Relaxed structures: Fddd Ag2SO4(011) on F-43m BAs(110)

1 cell of Ag2SO4(011) on 3 of BAs(110), with [100] along [1-1-2]; the film is strained by +2.2% and +1.4% in the plane and −3.4% along its normal. The learned potential PET-MAD placed the film on the substrate, for up to three pairs of terminations. DFT then relaxed up to 6 Å on each side of the interface, with the rest of the substrate held and the rest of the film rigid, and the same atoms of each slab alone.

The interface (20 Ag, 42 As, 42 B, 40 O and 10 S atoms), relaxed in r2SCAN+rVV10:
154
Lattice="3.3803 4.7805 0 -6.7606 4.7805 0 0 0 56" pbc="T T F"
As -0.003 1.116 7.126
As -3.384 5.897 7.126
As -0.003 5.897 7.126
B -1.693 2.119 7.652
B -5.073 6.899 7.652
B -1.693 6.899 7.652
As -5.071 3.611 8.967
As -1.69 3.611 8.967
As 1.69 3.611 8.967
B -3.381 4.776 8.952
B -0.001 4.776 8.952
B -3.381 9.556 8.952
As 0.003 1.188 10.653
B -1.688 2.383 10.67
As -3.378 5.969 10.653
As 0.003 5.969 10.653
B -5.068 7.164 10.67
B -1.688 7.164 10.67
B 0 0 12.345
As -5.07 3.585 12.345
As -1.69 3.585 12.345
As 1.69 3.585 12.345
B -3.38 4.78 12.345
B 0 4.78 12.345
As 0 1.195 14.035
B -1.69 2.39 14.035
B 1.69 2.39 14.035
As -3.38 5.976 14.035
As 0 5.976 14.035
B -1.69 7.171 14.035
B 0 0 15.725
As -5.07 3.585 15.725
As -1.69 3.585 15.725
As 1.69 3.585 15.725
B -3.38 4.78 15.725
B 0 4.78 15.725
As 0 1.195 17.416
B -1.69 2.39 17.416
B 1.69 2.39 17.416
As -3.38 5.976 17.416
As 0 5.976 17.416
B -1.69 7.171 17.416
B 0 0 19.106
As -5.07 3.585 19.106
As -1.69 3.585 19.106
As 1.69 3.585 19.106
B -3.38 4.78 19.106
B 0 4.78 19.106
As 0 1.195 20.796
B -1.69 2.39 20.796
B 1.69 2.39 20.796
As -3.38 5.976 20.796
As 0 5.976 20.796
B -1.69 7.171 20.796
B 0 0 22.486
As -5.07 3.585 22.486
As -1.69 3.585 22.486
As 1.69 3.585 22.486
B -3.38 4.78 22.486
B 0 4.78 22.486
As 0 1.195 24.176
B -1.69 2.39 24.176
B 1.69 2.39 24.176
As -3.38 5.976 24.176
As 0 5.976 24.176
B -1.69 7.171 24.176
B -3.375 9.55 25.847
As -1.69 3.592 25.861
As 1.693 3.585 25.865
B -3.38 4.766 25.853
B 0.003 4.784 25.875
As -1.687 8.356 25.873
As -0.005 1.236 27.527
B -1.701 2.41 27.537
B -5.062 7.179 27.549
As -3.38 5.972 27.565
As 0.017 5.969 27.579
B -1.679 7.157 27.558
B -3.404 9.388 28.957
B -3.404 4.565 29.067
As -1.655 3.521 29.321
As 1.709 3.486 29.337
B -0.002 4.779 29.298
As -1.743 8.281 29.37
O -0.002 5.723 30.438
Ag -3.488 6.479 30.746
Ag -0.639 1.671 30.776
O -3.293 9.292 31.699
S -0.147 5.415 31.971
O 0.198 4.017 32.179
O -4.313 4.88 32.292
O -1.546 5.711 32.333
O 0.785 6.348 32.626
S -5.71 4.877 32.783
O 0.646 1.439 33.266
Ag 2.007 3.259 33.603
Ag -2.608 3.842 33.692
O -2.48 8.655 33.864
Ag -1.353 6.856 34.678
O -0.443 3.653 34.974
O -3.653 6.209 34.987
Ag -0.896 1.359 35.07
O -3.583 4.054 36.046
O 1.649 4.212 36.058
S 0.167 4.246 36.19
S -4.072 5.448 36.186
O -5.554 5.48 36.314
O -0.32 5.644 36.325
O -0.249 3.487 37.395
O -3.481 6.064 37.4
Ag -2.456 2.544 37.53
Ag -3.313 8.491 37.541
Ag 0.961 1.86 38.665
Ag -1.558 5.477 38.655
O -1.246 0.915 38.801
O -1.391 7.904 38.797
O 2.21 3.543 39.869
O -2.699 3.701 39.88
S -4.181 3.735 40.012
S 1.721 4.937 40.008
O 0.239 4.969 40.137
O -4.668 5.133 40.147
O -1.068 0.773 41.222
O -1.217 7.757 41.218
Ag -0.9 3.2 41.364
Ag -3.424 6.814 41.353
Ag -5.906 4.967 42.477
Ag -0.006 6.13 42.487
O 1.022 2.613 42.619
O -2.214 5.185 42.623
O -2.138 3.032 43.691
O -3.667 7.971 43.703
S 1.612 3.225 43.835
S -2.628 4.426 43.831
O -4.109 4.458 43.959
O 1.125 4.622 43.97
O 1.202 2.46 45.042
O -2.036 5.045 45.047
Ag -1.066 1.612 45.279
Ag -1.978 7.481 45.289
Ag -0.011 4.609 46.278
Ag -4.487 5.461 46.281
O 0.04 7.112 46.455
O -3.453 9.368 46.462
O -1.298 2.886 47.626
O -3.293 7.246 47.617
S -2.779 2.856 47.742
S -3.757 8.653 47.742
O -3.265 4.258 47.946
O 1.52 3.861 47.951
Ag 0.765 1.846 48.477
Ag -1.621 5.643 48.471
O 0.191 6.779 48.864
O -3.081 9.318 48.867

The strained slab of Fddd Ag2SO4(011) alone (20 Ag, 40 O and 10 S atoms), relaxed in r2SCAN+rVV10:
70
Lattice="3.3803 4.7805 0 -6.7606 4.7805 0 0 0 32" pbc="T T F"
O -2.621 1.932 7.145
O -2.72 8.979 7.153
Ag -3.186 6.882 7.546
Ag -0.8 3.066 7.552
O 0.839 4.468 8.094
O -3.957 4.874 8.099
S -5.442 4.848 8.299
S 0.353 5.872 8.284
O 0.834 1.466 8.448
O -1.129 5.848 8.406
O -5.749 4.105 9.563
O 0.923 6.415 9.56
Ag 2.035 3.247 9.739
Ag -2.407 4.145 9.74
Ag -0.454 1.242 10.734
Ag -1.354 7.101 10.733
O -0.397 3.686 10.963
O -3.637 6.272 10.967
O -3.554 4.11 12.04
O 1.678 4.268 12.051
S 0.196 4.303 12.183
S -4.043 5.505 12.179
O -5.525 5.536 12.308
O -0.291 5.7 12.318
O -0.22 3.544 13.388
O -3.452 6.121 13.393
Ag -2.427 2.6 13.524
Ag -3.284 8.548 13.535
Ag -1.529 5.534 14.649
Ag 0.99 1.916 14.658
O -1.218 0.972 14.794
O -1.362 7.96 14.79
O 2.239 3.599 15.862
O -2.67 3.757 15.874
S -4.152 3.792 16.006
S 1.75 4.994 16.002
O 0.268 5.025 16.13
O -4.639 5.189 16.141
O -1.039 0.83 17.216
O -1.188 7.814 17.211
Ag -3.395 6.87 17.346
Ag -0.871 3.256 17.357
Ag -5.877 5.023 18.471
Ag 0.023 6.186 18.481
O 1.051 2.669 18.613
O -2.185 5.241 18.617
O -2.109 3.089 19.685
O -3.638 8.027 19.696
S 1.641 3.281 19.828
S -2.599 4.483 19.824
O -4.08 4.515 19.953
O 1.154 4.679 19.963
O 1.231 2.516 21.036
O -2.007 5.101 21.041
Ag -1.037 1.669 21.272
Ag -1.949 7.538 21.283
Ag 0.017 4.665 22.272
Ag -4.458 5.518 22.274
O -3.311 2.388 22.448
O -3.424 9.425 22.456
O -1.269 2.942 23.62
O -3.264 7.303 23.61
S -2.75 2.913 23.735
S -3.728 8.709 23.736
O 1.549 3.918 23.944
O -3.236 4.315 23.94
Ag 0.794 1.902 24.47
Ag -1.592 5.7 24.465
O -6.432 4.594 24.861
O 0.22 6.835 24.858
